Relaxed surfaces of LiAsSe2 (Cc)

Miller indices refer to the conventional cell with roughly a = 12.3 Å, b = 5.5 Å, c = 5.5 Å, beta = 113.1°. A slab's termination, or an adsorbate's site, needn't be the most stable one. Unless it was free, the lattice is the bulk crystal's, which may come from another functional.

A (100) slab (6 As, 6 Li and 12 Se atoms), relaxed in r2SCAN with the first 8 atoms held:
24
Lattice="5.6125 0 0 0 5.6369 0 0 0 28.5376" pbc="T T F"
Se 1.611 1.046 12.787
Se 4.001 3.864 12.787
As 4.024 1.44 13.271
As 1.588 4.258 13.271
Se 4.134 1.323 15.595
Se 1.478 4.141 15.595
Li 1.305 1.362 15.75
Li 4.307 4.181 15.75
Se 1.202 0.638 7.084
Se 4.411 3.457 7.084
As 4.383 1.037 7.543
As 1.23 3.856 7.543
Li 1.49 0.934 9.859
Se 4.264 0.883 9.88
Se 1.349 3.702 9.88
Li 4.122 3.753 9.859
Se 1.226 1.456 18.567
Se 4.387 4.274 18.567
As 4.357 1.837 19.028
As 1.256 4.656 19.028
Li 1.469 1.758 21.232
Li 4.144 4.577 21.232
Se 4.25 1.717 21.372
Se 1.363 4.536 21.372

A (010) slab (8 As, 8 Li and 16 Se atoms), relaxed in r2SCAN:
32
Lattice="5.6369 0 0 0.8141 11.5148 0 0 0 25.4806" pbc="T T F"
As 0.229 0.282 7.232
Se 5.739 2.597 7.214
Se 3.452 11.346 7.25
Li 2.964 2.436 7.44
Se 6.268 11.153 9.628
As 3.025 0.106 9.684
Se 2.923 2.432 9.984
Li 5.788 2.658 9.992
Se 3.329 8.224 9.977
Se 5.867 5.479 10.108
As 3.441 5.92 10.093
Li 6.204 8.402 10.132
Se 3.046 5.382 12.514
As 0.616 5.857 12.537
Li 2.96 2.585 12.72
Se 6.142 8.188 12.724
Se 5.735 2.431 12.756
Li 3.367 8.342 12.761
As 0.209 0.1 12.944
Se 3.453 11.14 12.966
Li 5.797 2.645 15.348
As 3.034 0.162 15.388
Se 6.274 11.236 15.373
Se 2.922 2.466 15.503
Se 3.33 8.189 15.496
Li 6.195 8.416 15.489
As 3.432 5.863 15.797
Se 5.861 5.396 15.852
Li 3.371 8.194 18.04
Se 3.045 5.589 18.231
As 0.636 6.04 18.249
Se 6.146 8.355 18.267

A (310) slab (8 As, 8 Li and 16 Se atoms), relaxed in r2SCAN with the first 12 atoms held:
32
Lattice="5.6369 0 0 -2.4114 10.1992 0 0 0 27.5322" pbc="T T F"
Se 3.864 6.26 11.547
As 1.44 6.514 11.959
Se -1.496 9.928 12.44
Li 1.362 10.158 12.471
Se 1.046 3.6 13.366
As 4.258 3.892 13.752
Se 1.323 7.735 13.94
Li -1.456 7.68 14.166
Se 3.864 1.628 14.716
As 1.44 1.881 15.128
Se 4.141 5.295 15.609
Li 1.362 5.525 15.639
Se 3.5 2.807 7.183
As 1.081 3.032 7.511
Se 0.667 0.731 8.38
As 3.89 0.984 8.777
Se 0.914 4.405 9.37
Li 3.8 4.306 9.509
Se 1.073 8.249 10.243
As -1.338 8.548 10.573
Li 0.955 2.092 10.858
Se 3.734 2.087 10.86
Se -1.379 9.12 16.556
As 1.819 9.437 16.886
Li 4.178 2.996 17.015
Se 1.319 3.096 17.139
Se 1.421 7.219 18.011
As -0.997 7.476 18.41
Li 1.347 0.767 18.546
Se 4.119 0.772 18.67
Li 1.79 8.857 20.076
Se -1.099 8.771 20.337

A (110) slab (6 As, 6 Li and 12 Se atoms), relaxed in r2SCAN with the first 8 atoms held:
24
Lattice="5.6369 0 0 -2.4114 6.4049 0 0 0 27.8717" pbc="T T F"
Se 3.457 5.658 12.075
As 1.033 6.103 12.266
Li 0.548 2.051 13.098
Se 3.327 1.835 13.185
Se 0.639 4.611 14.223
As -1.786 5.036 14.456
Se 0.509 0.672 15.573
Li 3.367 0.736 15.797
Se 0.281 1.972 7.052
As 3.496 2.306 7.224
Se 3.33 4.39 8.205
Li 0.576 4.415 8.374
Se 3.072 0.706 9.127
As 0.639 1.139 9.33
Se 0.519 3.099 10.63
Li 3.375 3.199 10.702
Se 3.437 3.188 17.163
As 1.005 3.613 17.296
Li -1.88 6.008 18.126
Se 0.897 5.796 18.153
Se 0.595 2.192 19.344
As 3.814 2.625 19.574
Li 0.951 4.621 20.402
Se 3.723 4.665 20.672
